Relaxed crystal structures

CaPt6Ga4 (P-6m2), relaxed in r2SCAN:
{"group": "P-6m2", "cell": {"a": 7.31, "c": 3.901}, "sites": [["Ca", "1a", 0, 0, 0], ["Pt", "3j", 0.5329, 0.4671, 0], ["Pt", "3k", 0.1975, 0.8025, 0.5], ["Ga", "1c", "1/3", "2/3", 0], ["Ga", "3k", 0.8033, 0.1967, 0.5]]}

ErCo3Ga2 (P6/mmm), relaxed in r2SCAN:
{"group": "P6/mmm", "cell": {"a": 8.722, "c": 3.975}, "sites": [["Er", "1a", 0, 0, 0], ["Er", "2d", "1/3", "2/3", 0.5], ["Co", "3f", 0.5, 0, 0], ["Co", "6l", 0.1852, 0.3704, 0], ["Ga", "6k", 0.3078, 0, 0.5]]}

CeNiGa6 (P4/mmm), relaxed in r2SCAN:
{"group": "P4/mmm", "cell": {"a": 4.253, "c": 7.821}, "sites": [["Ce", "1a", 0, 0, 0], ["Ni", "1b", 0, 0, 0.5], ["Ga", "2h", 0.5, 0.5, 0.1527], ["Ga", "4i", 0, 0.5, 0.3362]]}

Sm2Ru5Ga9 (I4/mmm), relaxed in r2SCAN:
{"group": "I4/mmm", "cell": {"a": 6.156, "c": 13.508}, "sites": [["Sm", "4c", 0, 0.5, 0], ["Ru", "2a", 0, 0, 0], ["Ru", "4d", 0, 0.5, 0.25], ["Ru", "4e", 0, 0, 0.3212], ["Ga", "2b", 0, 0, 0.5], ["Ga", "16m", 0.2085, 0.2085, 0.1507]]}

Hf6RuGa2 (P-62m), relaxed in r2SCAN:
{"group": "P-62m", "cell": {"a": 7.832, "c": 3.315}, "sites": [["Hf", "3f", 0.3994, 0, 0], ["Hf", "3g", 0.7387, 0, 0.5], ["Ru", "1a", 0, 0, 0], ["Ga", "2d", "1/3", "2/3", 0.5]]}

CeMgGa (P-62m), relaxed in r2SCAN:
{"group": "P-62m", "cell": {"a": 7.489, "c": 4.587}, "sites": [["Ce", "3f", 0.4235, 0, 0], ["Mg", "3g", 0.7583, 0, 0.5], ["Ga", "1a", 0, 0, 0], ["Ga", "2d", "1/3", "2/3", 0.5]]}

Ba3Ga2Al3 (P63/mmc), relaxed in r2SCAN:
{"group": "P6_3/mmc", "cell": {"a": 5.917, "c": 14.858}, "sites": [["Ba", "2a", 0, 0, 0], ["Ba", "4f", "1/3", "2/3", 0.1228], ["Ga", "4f", "1/3", "2/3", 0.6133], ["Al", "6h", 0.839, 0.678, 0.25]]}
